Relaxed structures: Si0.25Ge0.75/Si on Si0.75Ge0.25(110)

Each layer is strained to the substrate's lattice, and an alloy is one quasirandom cell.

Bulk Si0.25Ge0.75, strained in its (110) plane (24 Ge and 8 Si atoms), relaxed in r2SCAN+rVV10:
32
Lattice="7.7584 0 0 0 10.972 0 0 0 7.9764" pbc="T T T"
Ge 3.884 0.018 0.989
Ge 7.754 0.012 0.993
Ge 5.814 4.131 0.973
Ge 1.944 4.16 0.998
Si 3.891 5.522 1.014
Si 7.746 5.501 0.99
Ge 1.947 9.584 0.997
Ge 5.811 9.557 0.974
Ge 3.884 1.36 2.996
Ge 7.756 1.365 3
Ge 1.944 2.787 3.018
Ge 5.816 2.772 2.987
Si 3.886 6.801 2.996
Ge 7.752 6.82 2.971
Ge 1.97 8.199 2.987
Ge 5.789 8.219 3.018
Si 1.969 4.139 4.985
Ge 5.788 4.108 5.008
Ge 0.017 5.476 4.991
Si 3.864 5.497 4.966
Ge 1.942 9.577 4.985
Si 5.815 9.551 5.008
Ge 3.913 10.96 4.995
Ge 7.724 10.955 4.991
Ge 3.904 1.39 6.975
Ge 7.735 1.397 6.971
Ge 1.948 2.796 6.953
Si 5.812 2.776 6.982
Ge 3.905 6.823 6.972
Ge 7.73 6.846 6.998
Ge 1.944 8.22 6.982
Si 5.813 8.234 6.955

A superlattice of the two layers (48 Ge and 80 Si atoms), relaxed in r2SCAN:
128
Lattice="7.7584 0 0 0 10.972 0 0 0 31.2448" pbc="T T T"
Ge 3.877 0.03 0.949
Ge 0.003 0.021 0.968
Ge 1.945 4.136 0.974
Ge 5.814 4.141 0.955
Si 0 5.513 0.958
Si 3.88 5.535 1.003
Ge 1.946 9.561 0.958
Ge 5.813 9.565 0.983
Ge 3.882 1.356 2.978
Ge 7.757 1.365 2.989
Ge 1.945 2.791 3.017
Ge 5.815 2.779 2.974
Si 3.883 6.797 2.997
Ge 7.754 6.818 2.956
Ge 1.972 8.204 2.975
Ge 5.787 8.22 3.022
Si 1.97 4.141 4.984
Ge 5.787 4.106 5.005
Ge 0.017 5.477 4.984
Si 3.863 5.498 4.967
Si 5.815 9.548 5.013
Ge 1.942 9.58 4.978
Ge 3.916 10.961 4.986
Ge 7.721 10.956 4.985
Ge 3.905 1.39 6.973
Ge 7.733 1.396 6.97
Ge 1.948 2.797 6.952
Si 5.811 2.777 6.984
Ge 3.905 6.824 6.972
Ge 7.73 6.845 6.996
Ge 1.944 8.223 6.981
Si 5.812 8.236 6.96
Ge 3.884 0.022 8.971
Ge 7.753 0.016 8.974
Ge 5.813 4.132 8.954
Ge 1.944 4.159 8.977
Si 3.89 5.522 8.989
Si 7.747 5.501 8.966
Ge 1.947 9.584 8.978
Ge 5.811 9.557 8.956
Ge 3.884 1.362 10.985
Ge 7.755 1.368 10.986
Ge 1.943 2.791 11.004
Ge 5.816 2.779 10.977
Si 3.886 6.797 10.97
Ge 7.752 6.816 10.952
Ge 1.971 8.198 10.973
Ge 5.787 8.217 11
Si 3.862 5.503 12.942
Si 1.97 4.135 12.978
Ge 5.786 4.106 13.009
Ge 0.018 5.481 12.982
Si 5.814 9.548 12.99
Ge 1.943 9.576 12.976
Ge 3.915 10.963 12.987
Ge 7.722 10.955 12.977
Ge 3.905 6.831 14.944
Ge 3.905 1.363 14.997
Ge 7.733 1.374 14.979
Ge 1.947 2.792 14.954
Si 5.812 2.773 14.994
Ge 7.73 6.855 14.991
Ge 1.944 8.25 15.002
Si 5.812 8.26 14.955
Si 1.94 4.142 16.928
Si 5.818 4.112 16.924
Si 3.889 5.469 16.92
Si 7.748 5.468 16.939
Si 1.941 9.63 16.946
Si 5.817 9.599 16.9
Si 3.886 10.955 16.946
Si 7.751 10.959 16.931
Si 3.881 1.379 18.835
Si 7.756 1.376 18.829
Si 1.939 2.735 18.818
Si 5.819 2.731 18.83
Si 3.881 6.866 18.817
Si 7.756 6.864 18.831
Si 1.939 8.22 18.829
Si 5.82 8.221 18.815
Si 1.94 4.118 20.729
Si 5.819 4.121 20.732
Si 0.001 5.48 20.737
Si 3.879 5.481 20.729
Si 1.94 9.603 20.737
Si 5.819 9.606 20.726
Si 0.002 10.965 20.736
Si 3.878 10.965 20.738
Si 0 1.377 22.642
Si 3.879 1.377 22.643
Si 1.94 2.738 22.641
Si 5.819 2.738 22.64
Si 0 6.861 22.646
Si 3.879 6.86 22.643
Si 1.94 8.221 22.645
Si 5.819 8.223 22.637
Si 1.94 9.605 24.55
Si 5.819 9.605 24.549
Si 0 10.965 24.55
Si 3.879 10.965 24.549
Si 1.94 4.12 24.552
Si 5.819 4.119 24.55
Si 0 5.481 24.555
Si 3.88 5.481 24.558
Si 0 1.373 26.459
Si 3.88 1.373 26.457
Si 1.94 2.734 26.459
Si 5.819 2.733 26.455
Si 0 6.866 26.463
Si 3.88 6.865 26.471
Si 1.94 8.225 26.459
Si 5.819 8.226 26.463
Si 1.939 4.123 28.363
Si 5.82 4.123 28.357
Si 0 5.476 28.366
Si 3.88 5.475 28.38
Si 1.939 9.607 28.367
Si 5.82 9.607 28.376
Si 0.001 10.966 28.371
Si 3.879 10.963 28.365
Si 3.879 1.403 30.245
Si 1.94 8.197 30.249
Si 0.001 1.399 30.26
Si 1.941 2.742 30.264
Si 5.818 2.74 30.255
Si 0.001 6.855 30.274
Si 3.879 6.857 30.294
Si 5.819 8.198 30.266
